Relaxed crystal structures

YbAu (Pm-3m), relaxed in r2SCAN+rVV10:
{"group": "Pm-3m", "cell": {"a": 3.535}, "sites": [["Yb", "1a", 0, 0, 0], ["Au", "1b", 0.5, 0.5, 0.5]]}

YbS (Fm-3m), relaxed in HSE06:
{"group": "Fm-3m", "cell": {"a": 5.708}, "sites": [["Yb", "4a", 0, 0, 0], ["S", "4b", 0.5, 0.5, 0.5]]}

YbAs (Fm-3m), relaxed in r2SCAN+rVV10:
{"group": "Fm-3m", "cell": {"a": 5.746}, "sites": [["Yb", "4a", 0, 0, 0], ["As", "4b", 0.5, 0.5, 0.5]]}

YbNi (Pm-3m), relaxed in r2SCAN+rVV10:
{"group": "Pm-3m", "cell": {"a": 3.295}, "sites": [["Yb", "1a", 0, 0, 0], ["Ni", "1b", 0.5, 0.5, 0.5]]}

YbPd (P213), relaxed in r2SCAN+rVV10:
{"group": "P2_13", "cell": {"a": 5.512}, "sites": [["Yb", "4a", 0.1671, 0.1671, 0.1671], ["Pd", "4a", 0.8401, 0.8401, 0.8401]]}

YbAg (Pm-3m), relaxed in r2SCAN+rVV10:
{"group": "Pm-3m", "cell": {"a": 3.588}, "sites": [["Yb", "1a", 0, 0, 0], ["Ag", "1b", 0.5, 0.5, 0.5]]}

YbTh (Pm-3m), relaxed in r2SCAN+rVV10:
{"group": "Pm-3m", "cell": {"a": 3.957}, "sites": [["Yb", "1a", 0, 0, 0], ["Th", "1b", 0.5, 0.5, 0.5]]}

YbTh (P4/mmm), relaxed in r2SCAN+rVV10:
{"group": "P4/mmm", "cell": {"a": 3.666, "c": 4.568}, "sites": [["Yb", "1a", 0, 0, 0], ["Th", "1d", 0.5, 0.5, 0.5]]}

YbSe (Fm-3m), relaxed in r2SCAN+rVV10:
{"group": "Fm-3m", "cell": {"a": 5.783}, "sites": [["Yb", "4a", 0, 0, 0], ["Se", "4b", 0.5, 0.5, 0.5]]}
